Relaxed surfaces of HfCaRb2O4 (P2/c)

Miller indices refer to the conventional cell with roughly a = 6.7 Å, b = 6.8 Å, c = 5.9 Å, beta = 107.2°. A slab's termination, or an adsorbate's site, needn't be the most stable one. Unless it was free, the lattice is the bulk crystal's, which may come from another functional.

A (100) slab (6 Ca, 6 Hf, 24 O and 12 Rb atoms), relaxed in r2SCAN+rVV10 with the first 20 atoms held:
48
Lattice="5.7796 0 0 0 6.7958 0 0 0 35.2193" pbc="T T F"
Rb 4.267 0.834 14.39
Rb 1.378 2.572 14.39
Rb 4.267 4.224 14.39
Rb 1.378 5.962 14.39
O 2.222 0.723 16.519
O 5.344 2.351 16.451
O 2.454 4.445 16.451
O 5.112 6.073 16.519
Hf 0.392 0.87 17.61
Ca 3.282 2.557 17.61
Ca 0.392 4.239 17.61
Hf 3.282 5.926 17.61
O 4.342 0.723 18.7
O 1.452 6.073 18.7
O 1.219 2.351 18.768
O 4.109 4.445 18.768
Rb 2.296 0.834 20.83
Rb 5.186 2.572 20.83
Rb 2.296 4.224 20.83
Rb 5.186 5.962 20.83
Rb 3.25 6.298 8.189
Rb 0.563 3.925 8.267
O 4.432 4.526 9.933
O 4.183 0.728 10.146
O 1.532 2.372 10.053
O 1.33 6.05 10.061
Ca 5.227 2.549 11.135
Hf 2.351 0.904 11.18
Ca 2.391 4.248 11.189
Hf 5.268 5.951 11.164
O 0.531 0.73 12.259
O 3.195 2.362 12.344
O 0.292 4.44 12.304
O 3.434 6.06 12.279
O 0.239 0.736 22.941
O 3.382 2.355 22.915
O 0.478 4.434 22.875
O 3.143 6.066 22.96
Ca 1.282 2.548 24.03
Hf 1.323 5.892 24.04
Hf 4.186 0.845 24.055
Ca 4.226 4.246 24.084
O 5.27 6.068 25.073
O 2.344 0.746 25.158
O 2.142 4.424 25.166
O 5.021 2.27 25.286
Rb 0.424 0.498 27.03
Rb 3.111 2.87 26.952
